Relaxed surfaces of CdZn4Te4S (Imm2)

Miller indices refer to the conventional cell with roughly a = 4.3 Å, b = 21.3 Å, c = 6.1 Å. A slab's termination, or an adsorbate's site, needn't be the most stable one. Unless it was free, the lattice is the bulk crystal's, which may come from another functional.

A (010) slab (1 Cd, 1 S, 4 Te and 4 Zn atoms), relaxed in r2SCAN with the first 2 atoms held:
10
Lattice="4.2997 0 0 0 6.0689 0 0 0 23.0111" pbc="T T F"
Zn 2.15 3.355 11.304
Te 0 1.833 11.485
Te 0 1.782 6.979
Zn 2.15 2.922 7.864
Cd 0 0.069 9.225
S 2.15 4.662 9.356
Te 2.15 4.895 13.494
Zn 0 0.371 13.729
Zn 2.15 2.932 15.182
Te 0 1.735 15.969

A (100) slab (5 Cd, 5 S, 20 Te and 20 Zn atoms), relaxed in r2SCAN:
50
Lattice="6.0689 0 0 0 21.3077 0 0 0 22.9794" pbc="T T F"
Te 1.846 2.19 6.992
Te 1.872 6.522 6.978
Te 1.872 14.786 6.978
Te 1.846 19.118 6.992
S 1.626 10.654 7.195
Zn 0.665 4.368 7.706
Zn 0.648 8.682 7.695
Zn 0.648 12.626 7.695
Zn 0.665 16.94 7.706
Cd 0.358 0 7.794
Zn 3.196 1.989 9.241
Zn 3.207 6.344 9.247
Zn 3.207 14.964 9.247
Zn 3.196 19.319 9.241
Te 4.74 4.188 9.341
Cd 2.972 10.654 9.348
Te 4.74 17.119 9.341
S 4.476 0 9.376
Te 4.759 8.485 9.361
Te 4.759 12.822 9.361
Cd 5.946 0 11.49
Te 1.735 2.154 11.49
Zn 0.207 4.33 11.49
Te 1.757 6.475 11.49
Zn 0.237 8.673 11.49
S 1.507 10.654 11.49
Zn 0.237 12.634 11.49
Te 1.757 14.833 11.49
Zn 0.207 16.978 11.49
Te 1.735 19.154 11.49
S 4.476 0 13.603
Te 4.74 4.188 13.638
Te 4.759 8.485 13.618
Cd 2.972 10.654 13.631
Te 4.759 12.822 13.618
Te 4.74 17.119 13.638
Zn 3.196 1.989 13.739
Zn 3.207 6.344 13.732
Zn 3.207 14.964 13.732
Zn 3.196 19.319 13.739
Cd 0.358 0 15.185
Zn 0.665 4.368 15.274
Zn 0.648 8.682 15.284
Zn 0.648 12.626 15.284
Zn 0.665 16.94 15.274
S 1.626 10.654 15.784
Te 1.846 2.19 15.987
Te 1.872 6.522 16.001
Te 1.872 14.786 16.001
Te 1.846 19.118 15.987

A (010) slab (1 Cd, 1 S, 4 Te and 4 Zn atoms), relaxed in r2SCAN:
10
Lattice="4.2997 0 0 0 6.0689 0 0 0 23.0291" pbc="T T F"
Te 2.15 4.795 7.162
Zn 0 6.064 7.753
Te 0 1.969 9.388
Zn 2.15 3.517 9.484
Cd 0 0.116 11.515
S 2.15 4.734 11.515
Zn 2.15 3.517 13.545
Te 0 1.969 13.641
Zn 0 6.064 15.276
Te 2.15 4.795 15.867

A (152) slab (5 Cd, 5 S, 20 Te and 20 Zn atoms), relaxed in r2SCAN with the first 10 atoms held:
50
Lattice="10.5252 0 0 3.5197 12.3256 0 0 0 23.26" pbc="T T F"
S 4.434 9.799 11.533
Cd 7.019 9.832 11.476
Zn 3.698 12.024 11.619
Te 4.564 2.228 11.654
Zn 7.202 2.356 11.74
Zn 3.696 4.712 11.677
Te 11.583 4.85 11.746
Te 8.076 7.223 11.69
Te 11.589 12.182 11.707
Zn 10.71 7.377 11.784
Te 4.5 2.219 7.189
Te 11.517 4.655 7.201
Te 8.023 7.29 7.241
Te 4.51 9.543 7.205
S 11.331 12.262 7.247
Cd 13.717 11.899 7.782
Zn 6.96 1.918 7.888
Zn 3.457 4.462 7.942
Zn 10.474 6.884 7.921
Zn 6.974 9.548 7.972
Cd 10.486 11.067 9.317
Zn 3.711 1.003 9.381
Zn 7.239 6.054 9.432
S 7.913 11.062 9.404
Te 8.095 3.549 9.544
Zn 10.749 3.642 9.513
Te 1.076 1.134 9.59
Te 4.59 6.091 9.599
Te 11.617 8.5 9.568
Zn 3.754 8.644 9.564
S 11.497 8.595 13.641
Cd 3.562 8.637 13.713
Te 1.066 1.035 13.777
Te 4.577 5.99 13.805
Zn 10.754 10.827 13.847
Te 8.095 10.956 13.829
Zn 10.738 3.549 13.933
Te 8.081 3.592 13.903
Zn 3.715 1.125 13.952
Zn 7.214 6.109 13.979
Cd 10.384 7.042 15.286
Zn 6.934 9.239 15.375
Zn 6.929 1.887 15.479
Zn 3.429 4.429 15.499
Zn 3.458 11.802 15.483
S 7.954 7.27 15.824
Te 11.495 11.94 16.134
Te 4.478 2.195 16.227
Te 11.492 4.683 16.199
Te 4.515 9.575 16.204

A (110) slab (6 Cd, 6 S, 24 Te and 24 Zn atoms), relaxed in r2SCAN with the first 22 atoms held:
60
Lattice="11.2842 0 0 3.264 11.6907 0 0 0 27.0242" pbc="T T F"
Te 3.85 0.171 11.405
Te 5.482 6.016 11.405
Zn 6.293 1.051 11.832
Zn 7.925 6.896 11.832
Te 9.577 4.875 12.262
Te 11.209 10.72 12.262
Cd 10.465 0.228 12.687
Cd 12.097 6.073 12.687
Te 2.348 3.743 13.112
Te 3.98 9.588 13.112
Zn 4.807 4.616 13.543
Zn 6.439 10.462 13.543
Te 6.441 2.598 13.97
Te 8.073 8.443 13.97
Zn 8.928 3.476 14.406
Zn 10.56 9.321 14.406
S 10.442 1.726 14.795
S 12.074 7.572 14.795
Zn 1.358 2.439 15.184
Zn 2.99 8.284 15.184
Te 3.031 0.399 15.619
Te 4.663 6.245 15.619
Te 7.793 11.683 6.936
Te 10.457 4.408 7.82
Te 11.97 10.333 7.834
Zn 6.737 0.289 8.024
Zn 9.39 6.462 8.571
Te 3.165 3.315 8.652
Te 4.762 9.196 8.684
Zn 6.955 10.566 9.041
Cd 14.264 11.256 9.044
Cd 12.788 5.421 9.134
Te 7.279 2.312 9.7
Zn 5.323 3.996 9.807
Te 8.769 8.443 9.858
Zn 9.749 3.258 10.148
Zn 11.374 9.183 10.1
S 11.273 1.528 10.618
S 12.871 7.411 10.64
Zn 2.253 2.231 10.899
Zn 3.867 8.137 10.873
Zn 5.433 1.433 16.142
Zn 7.082 7.201 16.115
Te 10.335 11.008 16.43
Te 8.734 5.106 16.464
Cd 9.642 0.346 16.83
Cd 11.302 6.256 16.875
Te 1.737 4.029 17.264
Zn 5.738 10.198 17.3
Te 3.172 9.777 17.389
Zn 7.907 3.253 18.1
Zn 4.379 5.13 18.065
Zn 9.725 9.12 18.076
Te 5.454 2.747 18.4
Zn 11.14 2.959 18.381
Te 7.245 8.494 18.421
S 9.439 1.809 18.985
S 11.198 7.669 18.957
Zn 13.454 7.878 19.019
Te 3.842 6.431 20.152
